Relaxed structures from a DFT study of these cases:
- MoO2Cl2 adsorbed on a full inhibitor layer of butyltrihydroxysilane (bound by Si(nBu)(OH)3 → SiC4H11O3* + ½ H2; 5.6 per nm²) on bare TiN(100)
- the reaction [C4H10O3Si]H* + MoO2Cl2 → [C4H10O3Si]MoOCl2(OH)* at a full inhibitor layer of butyltrihydroxysilane (bound by Si(nBu)(OH)3 → SiC4H11O3* + ½ H2; 5.6 per nm²) on bare TiN(100)
- the reaction MoO2Cl2 → MoO2Cl* + Cl* at a full inhibitor layer of butyltrihydroxysilane (bound by Si(nBu)(OH)3 → SiC4H11O3* + ½ H2; 5.6 per nm²) on bare TiN(100)
- MoO2Cl2 adsorbed on a full inhibitor layer of butyltrihydroxysilane (bound by Si(nBu)(OH)3 → SiC4H11O3* + ½ H2; 5.6 per nm²), less one molecule per cell, on bare TiN(100)
- the reaction [C4H10O3Si]H* + MoO2Cl2 → [C4H10O3Si]MoOCl2(OH)* at a full inhibitor layer of butyltrihydroxysilane (bound by Si(nBu)(OH)3 → SiC4H11O3* + ½ H2; 5.6 per nm²), less one molecule per cell, on bare TiN(100)
- the reaction MoO2Cl2 → MoO2Cl2* (between the inhibitors) at a full inhibitor layer of butyltrihydroxysilane (bound by Si(nBu)(OH)3 → SiC4H11O3* + ½ H2; 5.6 per nm²), less one molecule per cell, on bare TiN(100)
- the reaction MoO2Cl2 → MoO2Cl* + Cl* at a full inhibitor layer of butyltrihydroxysilane (bound by Si(nBu)(OH)3 → SiC4H11O3* + ½ H2; 5.6 per nm²), less one molecule per cell, on bare TiN(100)

They can include metastable forms and reference structures, such as a clean host or a free molecule. Learned potentials proposed many of the starting structures, and made any amorphous part.

A slab (C36Cl2H99MoN80O29Si9Ti80, net moment 1 μB), relaxed in r2SCAN+rVV10 with the first 80 atoms held:
336
Lattice="13.3585 0 0 0 13.3585 0 0 0 30" pbc="T T F"
N 0 0 6
N 6.679 0 6
Ti 4.676 0.668 6
Ti 11.355 0.668 6
N 2.672 1.336 6
N 9.351 1.336 6
Ti 0.668 2.004 6
Ti 7.347 2.004 6
N 5.343 2.672 6
N 12.023 2.672 6
Ti 3.34 3.34 6
Ti 10.019 3.34 6
N 1.336 4.008 6
N 8.015 4.008 6
Ti 6.011 4.676 6
Ti 12.691 4.676 6
N 4.008 5.343 6
N 10.687 5.343 6
Ti 2.004 6.011 6
Ti 8.683 6.011 6
N 0 6.679 6
N 6.679 6.679 6
Ti 4.676 7.347 6
Ti 11.355 7.347 6
N 2.672 8.015 6
N 9.351 8.015 6
Ti 0.668 8.683 6
Ti 7.347 8.683 6
N 5.343 9.351 6
N 12.023 9.351 6
Ti 3.34 10.019 6
Ti 10.019 10.019 6
N 1.336 10.687 6
N 8.015 10.687 6
Ti 6.011 11.355 6
Ti 12.691 11.355 6
N 4.008 12.023 6
N 10.687 12.023 6
Ti 2.004 12.691 6
Ti 8.683 12.691 6
Ti 0 0 8.112
Ti 6.679 0 8.112
N 4.676 0.668 8.112
N 11.355 0.668 8.112
Ti 2.672 1.336 8.112
Ti 9.351 1.336 8.112
N 0.668 2.004 8.112
N 7.347 2.004 8.112
Ti 5.343 2.672 8.112
Ti 12.023 2.672 8.112
N 3.34 3.34 8.112
N 10.019 3.34 8.112
Ti 1.336 4.008 8.112
Ti 8.015 4.008 8.112
N 6.011 4.676 8.112
N 12.691 4.676 8.112
Ti 4.008 5.343 8.112
Ti 10.687 5.343 8.112
N 2.004 6.011 8.112
N 8.683 6.011 8.112
Ti 0 6.679 8.112
Ti 6.679 6.679 8.112
N 4.676 7.347 8.112
N 11.355 7.347 8.112
Ti 2.672 8.015 8.112
Ti 9.351 8.015 8.112
N 0.668 8.683 8.112
N 7.347 8.683 8.112
Ti 5.343 9.351 8.112
Ti 12.023 9.351 8.112
N 3.34 10.019 8.112
N 10.019 10.019 8.112
Ti 1.336 10.687 8.112
Ti 8.015 10.687 8.112
N 6.011 11.355 8.112
N 12.691 11.355 8.112
Ti 4.008 12.023 8.112
Ti 10.687 12.023 8.112
N 2.004 12.691 8.112
N 8.683 12.691 8.112
Ti 4.676 0.675 10.235
Ti 11.359 0.668 10.219
N 9.35 1.338 10.232
Ti 0.663 2.001 10.243
Ti 7.341 2.003 10.218
N 5.343 2.678 10.244
Ti 3.339 3.336 10.222
Ti 10.014 3.346 10.236
N 1.336 4.006 10.247
Ti 6.017 4.685 10.239
Ti 12.69 4.667 10.227
N 10.689 5.344 10.249
Ti 2.005 6.014 10.239
Ti 8.689 6.019 10.232
Ti 4.684 7.346 10.219
Ti 11.36 7.348 10.245
Ti 0.672 8.68 10.228
Ti 7.352 8.681 10.218
N 5.343 9.355 10.249
Ti 3.334 10.024 10.231
Ti 10.024 10.002 10.22
N 8.018 10.689 10.225
Ti 12.706 11.345 10.24
Ti 6.01 11.364 10.206
N 4.006 12.027 10.241
N 10.686 12.018 10.23
Ti 2 12.689 10.222
Ti 8.665 12.7 10.213
N 13.356 13.354 10.247
N 6.673 0.007 10.257
N 2.668 1.334 10.269
N 12.018 2.669 10.267
N 8.015 4.012 10.266
N 4.01 5.344 10.264
N 0.002 6.676 10.268
N 6.686 6.682 10.259
N 2.678 8.015 10.251
N 9.357 8.013 10.268
N 12.028 9.348 10.255
N 1.34 10.684 10.268
N 6.011 11.368 12.239
N 11.342 0.64 12.279
N 4.67 0.687 12.325
Ti 9.338 1.327 12.291
N 0.646 2.002 12.339
N 7.348 1.993 12.274
Ti 5.34 2.674 12.326
N 3.342 3.323 12.276
N 10.003 3.342 12.323
Ti 1.329 4.001 12.33
N 12.695 4.649 12.282
N 6.014 4.703 12.324
Ti 10.688 5.339 12.331
N 2.005 6.021 12.324
N 8.693 6.014 12.311
N 4.699 7.345 12.279
N 11.353 7.357 12.338
Ti 2.692 8.023 12.339
N 0.689 8.668 12.295
N 7.353 8.699 12.271
N 3.344 10.035 12.317
N 10.018 10.014 12.296
Ti 8.007 10.705 12.3
N 12.687 11.354 12.328
Ti 4.019 12.039 12.326
Ti 10.671 12.007 12.267
N 2.005 12.674 12.283
N 8.667 12.699 12.288
Ti 13.342 13.338 12.33
Ti 2.653 1.333 12.432
Ti 12.001 2.639 12.43
Ti 8.017 4.019 12.425
Ti 4.021 5.349 12.416
Ti 0.017 6.675 12.427
Ti 6.701 6.713 12.354
Ti 5.348 9.359 12.406
Ti 12.045 9.358 12.353
Ti 6.696 0.009 12.501
Ti 9.366 8.043 12.456
Ti 1.346 10.689 12.453
O 5.356 9.379 14.321
O 7.728 10.717 14.309
O 2.47 1.203 14.391
O 9.373 1.3 14.444
O 11.765 2.424 14.392
O 5.501 2.809 14.398
O 7.881 3.936 14.383
O 1.523 4.051 14.417
O 3.888 5.243 14.363
O 10.885 5.337 14.42
O 13.258 6.54 14.373
O 3.023 8.091 14.432
O 9.241 8.102 14.434
O 1.259 10.594 14.424
O 4.251 12.135 14.393
O 6.621 13.343 14.417
O 6.88 6.996 14.526
O 12.293 9.409 14.478
H 6.884 10.223 14.472
O 0.111 13.338 14.477
Cl 10.466 11.87 14.736
H 8.669 0.745 14.822
H 5.093 2.03 14.947
H 3.888 11.352 14.948
H 1.09 3.291 14.955
H 10.493 4.561 14.952
H 6.514 6.194 15.027
H 2.614 7.333 14.974
H 11.874 8.629 14.99
H 13.072 12.603 15.018
H 3.655 1.061 15.194
H 12.944 2.331 15.204
H 9.006 3.692 15.213
H 5.054 5.139 15.199
H 1.079 6.396 15.203
H 2.487 10.39 15.242
Si 6.608 3.608 15.329
Si 2.647 4.858 15.326
Si 12.012 6.146 15.328
H 10.43 7.722 15.255
Si 4.165 8.93 15.316
Si 5.336 12.971 15.335
Si 1.227 0.847 15.366
Si 10.53 2.083 15.378
Si 0.111 10.075 15.439
Si 8.05 7.711 15.487
O 4.542 1.006 15.715
O 0.465 2.255 15.737
O 9.855 3.521 15.776
O 5.911 5.027 15.755
O 1.937 6.272 15.753
O 11.293 7.546 15.757
O 3.359 10.299 15.76
Mo 8.8 10.695 15.973
O 12.905 11.451 16.169
O 7.683 9.117 16.254
H 8.72 5.536 16.438
H 7.339 1.625 16.527
H 5.017 7.008 16.521
H 1.044 8.042 16.495
H 3.427 2.924 16.59
H 12.809 4.205 16.561
H 6.044 11.078 16.691
H 12.081 11.303 16.659
H 2.02 12.352 16.728
H 11.122 0.144 16.759
C 7.092 2.649 16.841
C 12.532 5.227 16.842
C 8.553 6.541 16.836
C 4.726 8.019 16.821
C 0.727 9.024 16.838
C 1.776 0.042 16.933
C 11.015 1.216 16.942
C 3.163 3.954 16.852
O 8.422 12.034 16.887
C 5.683 12.088 16.919
H 5.663 8.506 17.114
H 1.652 9.537 17.127
H 2.736 0.512 17.176
H 12.018 1.583 17.188
H 8.044 3.083 17.161
H 4.11 4.416 17.153
H 0.114 5.694 17.156
H 9.535 6.903 17.156
H 6.56 12.61 17.303
Cl 10.361 9.822 17.458
H 5.215 2.121 17.792
H 1.271 3.484 17.808
H 10.633 4.74 17.772
H 6.673 6.084 17.809
H 2.859 7.453 17.766
H 3.784 11.481 17.8
H 9.09 1.084 17.913
H 12.314 8.325 17.862
C 11.587 5.195 18.048
C 3.8 7.933 18.04
H 13.254 13.05 17.962
C 10.083 1.482 18.13
C 6.16 2.601 18.057
C 2.221 3.962 18.061
C 7.653 6.484 18.074
C 13.225 8.875 18.098
C 4.699 12.001 18.086
C 0.87 0.137 18.166
H 9.965 2.564 18.247
H 1.984 4.997 18.334
H 0.686 1.192 18.407
H 5.914 3.624 18.364
H 11.36 6.219 18.363
H 7.489 7.501 18.445
H 3.546 8.943 18.382
H 4.408 13.009 18.401
H 12.905 9.862 18.453
H 8.469 4.633 18.797
H 4.708 6.154 18.81
H 11.113 12.251 18.783
H 7.085 0.857 18.911
H 12.451 3.415 18.872
H 0.884 7.166 18.904
H 5.681 10.28 18.913
H 3.103 2.23 18.961
H 1.74 11.77 19.087
C 6.786 1.861 19.237
C 12.204 4.429 19.213
C 8.258 5.637 19.187
C 4.451 7.155 19.179
C 0.576 8.164 19.239
C 2.844 3.253 19.257
C 5.355 11.27 19.258
H 9.436 12.401 19.28
H 5.403 7.629 19.434
C 1.493 12.8 19.37
C 10.556 0.888 19.456
H 7.711 2.37 19.531
H 3.793 3.742 19.504
H 13.159 4.895 19.475
H 9.228 6.059 19.465
H 1.498 8.696 19.491
H 6.272 11.801 19.542
C 10.453 12.731 19.509
H 2.448 13.282 19.607
H 11.587 1.206 19.653
H 4.943 1.211 20.184
H 10.371 3.859 20.231
H 6.41 5.077 20.184
H 2.668 6.493 20.232
H 12.124 7.519 20.242
H 3.537 10.575 20.221
H 9.947 1.316 20.259
H 1.007 2.716 20.282
C 5.863 1.743 20.442
C 7.378 5.527 20.424
C 3.603 7.019 20.436
H 13.038 12.238 20.411
C 1.956 3.215 20.492
C 11.323 4.346 20.451
C 13.054 8.044 20.474
C 4.453 11.116 20.474
H 10.72 12.345 20.494
C 0.604 12.786 20.603
H 5.578 2.727 20.822
H 1.725 4.223 20.847
H 11.101 5.34 20.846
H 0.332 0.44 20.911
H 7.182 6.511 20.858
H 3.349 7.996 20.854
H 12.784 9.032 20.857
H 4.158 12.088 20.876
H 11.814 3.776 21.243
H 7.85 4.911 21.193
H 4.139 6.458 21.205
H 6.345 1.198 21.256
H 2.442 2.678 21.31
H 0.197 7.499 21.276
H 4.955 10.564 21.272
H 1.107 12.307 21.447
